Relaxed structures: amorphous Ti50Hf37Al13 oxide

A learned potential made each cell by melting and quenching, and DFT then relaxed it at 0 K.

A cell of the glass, with its volume free (Al4Hf13O66Ti17), relaxed in r2SCAN+rVV10:
100
Lattice="10.3395 0 0 0 10.3395 0 0 0 10.3395" pbc="T T T"
O 0.553 1.456 0.123
Hf 3.857 5.376 0.13
O 7.324 6.944 0.132
O 9.527 8.268 0.106
Ti 1.766 2.754 0.744
Hf 4.697 10.089 0.74
O 2.853 1.006 0.962
O 1.321 9.184 1.034
O 9.474 5.636 1.127
O 2.006 6.08 1.121
Hf 7.735 8.681 1.113
O 8.901 3.047 1.536
Hf 0.394 7.26 1.553
O 3.596 3.71 1.707
O 8.357 0.198 1.768
O 5.43 1.323 1.811
Ti 7.308 2.108 1.776
O 5.892 8.719 1.9
O 4.246 6.287 2.091
O 1.171 3.486 2.331
O 8.756 7.651 2.506
O 3.645 9.292 2.509
O 6.332 3.517 2.608
Ti 9.648 4.488 2.655
Ti 1.855 9.909 2.678
Ti 4.579 2.638 2.901
Hf 2.585 5.238 2.936
Al 4.825 7.759 2.978
O 0.448 0.848 3.17
O 0.544 5.816 3.187
O 0.873 8.369 3.239
Ti 8.967 0.404 3.519
O 3.003 1.537 3.571
O 7.596 1.57 3.608
O 8.199 5.258 3.666
O 6.14 6.663 3.909
Ti 1.316 2.417 4.117
O 4.561 4.166 4.128
Ti 8.117 7.109 4.13
O 9.911 3.288 4.252
Ti 6.338 4.686 4.263
O 8.196 9.22 4.261
O 5.303 1.327 4.454
O 2.775 6.583 4.457
O 2.151 3.999 4.608
O 4.809 8.568 4.721
O 2.202 9.72 4.687
Ti 3.986 10.317 4.746
Hf 1.221 7.761 5.197
O 9.6 7.075 5.332
O 7.252 3.295 5.404
Ti 6.77 1.547 5.502
O 8.761 0.99 5.557
O 0.962 1.802 5.827
Ti 5.534 7.219 5.945
O 7.384 7.643 5.904
Ti 2.694 5.175 6.009
O 6.108 5.332 6.03
O 0.04 9.454 5.988
Ti 8.503 9.383 6.133
Hf 9.433 2.872 6.194
O 3.708 0.521 6.406
O 1.189 5.945 6.537
O 8.735 4.77 6.643
O 3.995 6.345 6.726
O 6.896 10.335 6.71
Hf 1.706 0.115 6.804
O 2.33 8.451 6.818
Ti 8.98 6.47 7.144
O 5.671 2.322 7.191
O 2.688 3.846 7.273
O 5.411 8.162 7.584
O 8.027 2.407 7.748
Hf 6.82 4.19 7.717
O 8.763 8.388 7.765
O 0.12 3.204 7.925
O 7.328 6.261 8.143
Hf 3.967 2.536 8.29
Hf 3.474 7.669 8.269
O 2.357 1.218 8.456
Hf 6.757 0.829 8.604
Ti 1.203 4.594 8.632
O 0.889 9.572 8.574
O 9.968 6.008 8.703
O 8.816 0.451 9.018
O 5.123 4.205 8.977
O 2.504 6.052 9.002
Al 9.601 9.247 9.017
Al 6.366 7.546 9.055
O 4.909 1.101 9.439
O 8.044 4.225 9.433
Hf 9.221 2.533 9.637
O 2.774 3.605 9.736
O 4.83 6.911 9.702
O 3.395 9.218 9.699
O 6.495 9.349 9.769
Ti 1.866 0.069 9.939
Al 8.583 5.806 9.934
O 0.471 3.926 10.192
O 7.262 1.926 10.275

A cell of the glass, with its volume free (Al4Hf13O66Ti17), relaxed in r2SCAN+rVV10:
100
Lattice="10.6665 0 0 0 10.6665 0 0 0 10.6665" pbc="T T T"
O 8.048 8.917 0.108
Ti 9.684 8.021 0.357
O 3.682 2.585 0.571
Ti 5.466 6.763 0.642
O 0.661 8.882 0.627
O 5.458 4.808 0.844
O 6.4 1.916 0.915
O 10.525 3.868 0.859
O 2.607 0.474 1.046
Ti 2.116 7.528 1.073
O 7.999 5.296 1.191
O 10.509 0.923 1.266
Ti 6.954 3.705 1.405
O 1.198 6.146 1.685
O 4.014 6.85 1.755
Ti 1.013 10.347 1.815
O 9.268 7.428 1.927
O 6.433 7.161 2.143
O 2.414 8.839 2.393
Hf 3.423 1.83 2.546
Ti 0.707 4.493 2.477
O 2.349 3.773 2.595
Hf 6.608 1.173 2.811
O 7.912 2.985 2.807
Al 8.072 6.448 2.812
O 5.281 3.048 2.92
O 4.8 0.498 3.044
O 8.017 10.522 2.978
O 0.085 9.559 3.32
O 1.889 0.67 3.363
O 9.275 5.156 3.516
Ti 4.975 6.648 3.46
O 0.125 2.975 3.726
O 6.632 5.358 3.781
O 4.232 5.037 4.237
O 1.189 5.384 4.209
O 8.476 7.604 4.346
Hf 1.892 8.881 4.322
Ti 5.733 3.914 4.457
Al 2.594 4.345 4.481
O 3.298 7.217 4.47
Hf 9.154 9.94 4.452
O 3.014 2.561 4.649
Hf 8.964 3.164 4.593
O 5.684 7.8 4.724
O 6.824 2.115 4.799
Hf 1.081 1.536 4.979
Hf 10.141 6.188 5.014
O 9.615 1.238 5.073
O 0.617 7.766 5.403
O 7.068 10.011 5.44
O 3.477 9.342 5.564
O 1.166 10.309 5.628
O 10.15 4.275 5.924
Ti 4.246 7.655 6.005
Ti 6.362 0.872 6.136
Hf 7.391 8.02 6.145
O 5.148 3.724 6.335
O 2.424 4.193 6.367
O 9.238 9.173 6.411
O 7.803 4.15 6.455
O 4.547 0.917 6.575
O 8.862 6.638 6.678
O 2.014 1.558 6.844
Ti 3.597 2.579 6.781
O 5.921 6.675 6.811
Hf 2.706 10.266 7.181
O 3.225 6.565 7.318
Ti 10.537 8.169 7.36
O 7.215 1.435 7.537
Ti 9.339 4.859 7.535
O 0.321 6.172 7.551
Hf 6.348 4.907 7.687
Ti 1.947 5.328 7.727
O 4.281 8.687 7.746
O 1.406 8.929 7.846
O 6.891 8.978 8.007
O 3.639 2.581 8.604
O 10.049 3.797 8.876
O 7.974 5.293 8.853
Al 3.933 7.284 8.89
O 9.664 8.64 8.926
Al 5.304 9.532 8.986
O 5.929 3.448 9.078
O 3.698 10.592 9.073
O 4.977 5.85 9.232
Ti 8.167 9.703 9.203
O 2.403 4.743 9.326
O 8.894 0.822 9.519
O 1.242 1.505 9.528
Hf 7.057 1.823 9.553
O 6.352 0.016 9.738
Hf 4.184 4.059 9.981
O 2.635 7.342 10.046
Ti 2.91 1.255 10.06
O 5.129 8.163 10.132
O 10.084 6.402 10.217
Hf 10.231 2.12 10.38
Ti 9.203 4.912 10.446
O 8.242 3.127 10.638

A cell of the glass, with its volume free (Al6Hf12O67Ti17), relaxed in r2SCAN+rVV10:
102
Lattice="10.463 0 0 0 10.463 0 0 0 10.463" pbc="T T T"
O 4.404 4.963 0.135
O 5.789 7.871 0.164
O 3.761 10.001 0.254
Ti 7.333 1.651 0.391
O 3.378 7.406 0.618
Hf 9.972 7.585 0.677
O 1.841 5.199 0.806
Hf 0.278 0.125 0.958
O 5.596 2.268 0.976
O 9.024 5.811 0.956
Ti 7.376 9.052 1.029
O 8.204 3.166 1.202
O 1.143 8.681 1.248
Ti 5.17 6.213 1.359
O 9.16 9.356 1.429
Ti 3.041 3.912 1.463
O 6.767 0.228 1.66
Ti 10.059 3.082 1.697
O 6.6 5.414 1.898
Hf 2.962 8.944 1.989
O 1.958 0.333 2.27
O 10.033 1.445 2.311
O 7.223 7.908 2.363
Ti 5.213 1.188 2.467
O 1.526 3.258 2.463
O 3.952 5.061 2.592
O 3.77 2.307 2.796
O 9.829 7.256 2.839
O 4.729 7.39 2.862
O 9.677 4.274 3.07
Hf 8.256 5.806 3.065
O 4.406 10.032 3.116
Al 2.167 1.717 3.397
O 1.523 6.125 3.858
Al 6.197 8.085 3.859
O 2.47 8.329 3.905
O 6.149 1.633 3.964
O 7.295 4.212 4.22
Hf 3.525 6.194 4.253
Ti 0.337 7.519 4.369
O 0.037 9.421 4.436
Hf 0.662 4.264 4.491
O 6.959 9.575 4.479
O 0.831 2.098 4.578
O 7.13 6.761 4.567
Ti 5.97 3.263 4.905
Ti 3.582 9.518 4.869
O 2.748 0.715 5.037
O 2.612 4.29 4.952
O 9.71 6 4.963
O 4.83 8.061 5.17
Ti 10.443 0.538 5.25
O 8.814 1.395 5.344
O 5.09 4.979 5.318
Ti 7.036 0.535 5.445
Al 6.641 5.74 5.897
O 4.32 2.64 5.986
O 5.088 0.166 6.32
O 6.878 2.518 6.296
O 10.358 3.904 6.357
O 3.223 6.331 6.37
O 2.818 8.933 6.42
Al 8.602 3.102 6.479
O 0.504 7.448 6.569
O 7.966 4.836 6.658
Ti 3.513 1.262 6.755
Hf 3.371 4.298 6.838
Ti 9.537 6.088 6.932
Ti 4.229 7.707 6.991
O 0.096 10.351 6.998
O 5.817 6.717 7.152
O 7.491 10.372 7.183
O 8.425 7.358 7.431
O 2.254 2.561 7.478
Hf 1.253 8.772 7.946
O 9.322 2.262 7.951
Al 5.899 0.136 8.082
O 4.889 4.195 8.108
O 2.61 0.002 8.225
O 2.085 4.905 8.443
O 5.294 8.907 8.392
Hf 9.038 0.313 8.537
Hf 0.587 3.398 8.458
O 9.742 5.065 8.536
O 4.697 1.448 8.593
O 3.14 7.694 8.647
Hf 6.908 7.409 8.777
O 10.458 9.54 9.398
O 7.032 0.188 9.532
O 6.986 2.961 9.474
O 6.905 5.641 9.499
O 0.798 7.145 9.521
Ti 5.118 3.383 9.631
Ti 3.035 0.985 9.713
Ti 2.297 6.171 9.847
Al 4.265 8.491 9.867
Hf 8.404 4.481 10.029
O 8.316 8.114 10.026
O 1.306 1.322 10.07
O 9.127 1.093 10.39
O 3.363 2.788 10.373
O 10.385 3.54 10.352

A cell of the glass, with its volume free (Al4Hf13O66Ti17), relaxed in r2SCAN+rVV10:
100
Lattice="10.5354 0 0 0 10.5354 0 0 0 10.5354" pbc="T T T"
O 4.743 1.634 0.041
Ti 9.313 4.792 0.085
O 7.295 8.987 0.17
O 2.555 9.46 0.191
O 10.164 9.682 0.211
Ti 3.916 8.146 0.265
Ti 7.367 6.991 0.464
O 2.497 4.007 0.85
O 7.771 5.129 0.848
O 7.703 0.887 0.944
Hf 5.852 0.239 1.012
O 10.502 3.373 0.98
O 2.309 1.353 1.33
O 5.497 4.078 1.311
O 10.498 5.737 1.315
Ti 1.191 10.284 1.299
O 3.189 7.111 1.471
O 8.663 7.728 1.643
O 4.876 9.018 1.732
Hf 8.734 9.912 1.68
O 6.336 6.857 2.152
O 0.822 8.405 2.174
Ti 1.167 4.418 2.311
O 10.376 0.43 2.468
Ti 10.142 7.112 2.516
O 4.853 1.194 2.601
Ti 6.229 5.019 2.687
O 6.886 9.953 2.856
O 2.537 9.945 2.971
Ti 3.03 1.217 3.168
Ti 5.859 8.349 3.211
O 2.144 3.072 3.277
O 1.455 6.029 3.284
Hf 2.508 7.84 3.313
O 7.801 4.743 3.441
O 9.277 9.074 3.706
O 10.475 4.119 3.869
O 7.519 2.099 4
O 5.028 4.788 3.981
O 4.348 7.622 4.068
O 9.612 6.677 4.242
Hf 5.991 0.888 4.306
O 1.551 1.086 4.547
Hf 10.185 0.153 4.619
O 6.819 7.476 4.845
O 3.944 1.166 4.915
Ti 1.083 2.946 4.896
Hf 8.451 3.569 4.884
O 5.577 9.558 4.894
O 9.897 2.041 5.162
O 1.71 7.583 5.261
Hf 0.605 5.916 5.433
Hf 8.558 8.121 5.359
O 2.044 4.428 5.554
Al 5.155 4.795 5.694
O 8.419 10.212 5.789
Ti 5.032 8.163 5.911
O 6.856 4.442 6.104
O 0.637 9.893 6.152
Hf 2.509 0.356 6.299
O 6.298 1.38 6.254
O 10.101 4.261 6.398
O 3.449 8.988 6.374
O 4.657 6.302 6.521
O 4.25 3.541 6.603
O 9.525 6.881 6.678
O 1.468 2.318 6.853
O 8.26 2.705 6.933
Al 7.942 0.92 7.009
Al 5.123 2.142 7.265
O 1.713 6.061 7.378
Ti 2.152 7.889 7.491
Hf 2.477 4.136 7.591
O 5.94 8.248 7.584
O 3.984 0.909 7.664
Ti 10.098 2.906 7.659
O 9.624 1.058 7.914
Ti 7.254 4.044 7.975
O 2.023 10.035 8.178
O 8.662 8.903 8.349
Ti 5.053 6.502 8.443
Al 9.518 7.356 8.353
O 7.033 0.434 8.47
O 6.71 5.705 8.45
O 0.583 8.06 8.526
O 5.872 3.075 8.636
O 3.435 7.643 8.801
Hf 0.039 10.058 8.777
O 0.758 3.784 8.923
O 3.955 5.033 8.9
Ti 6.784 9.327 8.897
O 8.823 3.818 9.042
O 2.912 2.636 9.2
Hf 3.283 0.53 9.536
O 8.959 6.499 9.763
O 4.98 9.794 9.818
O 1.041 0.967 9.944
O 5.585 7.141 10.195
Hf 4.388 3.603 10.367
Ti 1.368 2.757 10.472

A cell of the glass, with its volume free (Al4Hf13O66Ti17), relaxed in r2SCAN+rVV10:
100
Lattice="10.6128 0 0 0 10.6128 0 0 0 10.6128" pbc="T T T"
O 3.48 1.94 0.4
Ti 5.348 2.142 0.536
O 10.037 9.066 0.525
O 1.057 1.1 0.699
O 6.419 7.169 0.657
Hf 6.234 9.475 0.792
Hf 9.745 0.481 1
O 9.03 2.549 0.971
O 2.34 7.012 1.119
O 4.323 8.798 1.164
O 7.302 4.805 1.346
Hf 0.371 7.203 1.267
O 2.898 4.115 1.529
O 7.901 10.148 1.84
O 6.4 2.348 2.044
Hf 2.112 2.351 1.972
O 4.473 6.314 2.057
O 0.618 5.424 2.154
O 8.75 7.149 2.193
Al 7.981 3.27 2.271
Ti 7.002 6.457 2.332
Ti 2.768 5.57 2.48
O 5.384 10.526 2.648
O 10.087 0.077 2.965
O 0.395 2.62 3
O 0.487 8.17 3.038
Hf 4.269 8.22 3.082
O 3.449 1.755 3.189
O 6.303 8.02 3.159
Hf 9.131 8.878 3.318
O 8.91 4.39 3.375
Ti 6.953 0.739 3.462
O 8.339 1.935 3.531
O 2.843 9.64 3.646
Ti 0.16 4.439 3.688
O 6.793 5.49 3.982
Ti 4.135 0.419 4.117
O 2.035 4.568 4.061
O 2.874 7.02 4.068
Ti 10.167 1.403 4.391
O 7.689 9.927 4.423
O 4.376 4.857 4.572
Ti 8.521 5.679 4.845
O 1.066 0.591 4.879
O 5.841 1.228 4.896
O 10.33 5.798 4.878
O 8.287 7.583 4.899
Hf 1.603 8.487 4.864
O 4.855 9.239 4.893
O 10.291 9.006 5.188
Ti 6.448 8.498 5.254
O 10.51 3.13 5.385
Ti 2.828 5.48 5.565
Ti 5.69 5.145 5.714
O 3.54 1.199 5.795
O 5.809 6.973 5.849
O 9.209 0.793 5.953
Al 1.983 0.626 6.326
O 1.795 6.935 6.365
O 7.862 5.18 6.47
Ti 9.063 8.72 6.47
O 2.283 9.512 6.625
Hf 5.229 1.581 6.872
O 5.651 3.568 6.916
O 1.962 4.365 6.855
O 4.154 5.579 6.938
O 7.2 8.987 6.963
Ti 0.392 3.335 7.087
O 1.255 1.644 7.541
O 9.486 7.286 7.456
O 4.808 10.284 7.57
Ti 8.804 0.901 7.697
O 6.967 0.848 7.846
O 9.299 2.666 7.796
O 10.395 4.978 7.874
Al 8.734 5.574 7.998
O 9.619 9.719 7.979
Ti 3.368 9.24 8.237
Hf 1.458 6.127 8.294
O 3.815 2.276 8.365
Al 6.305 9.727 8.423
Hf 4.357 4.254 8.512
O 2.789 7.619 8.976
O 2.442 10.346 9.216
O 8.227 4.321 9.343
O 7.979 6.652 9.266
O 2.723 5.028 9.351
O 5.286 5.857 9.442
Hf 9.212 8.292 9.393
O 5.052 8.698 9.377
Hf 2.131 1.661 9.487
O 9.318 1.03 9.642
O 0.632 3.115 9.618
O 7.514 9.331 9.744
Ti 9.461 2.922 9.759
O 0.177 6.913 9.817
O 5.723 3.535 10.042
Ti 6.901 5.387 10.234
O 5.851 0.578 10.447
Hf 4.136 7.177 10.54
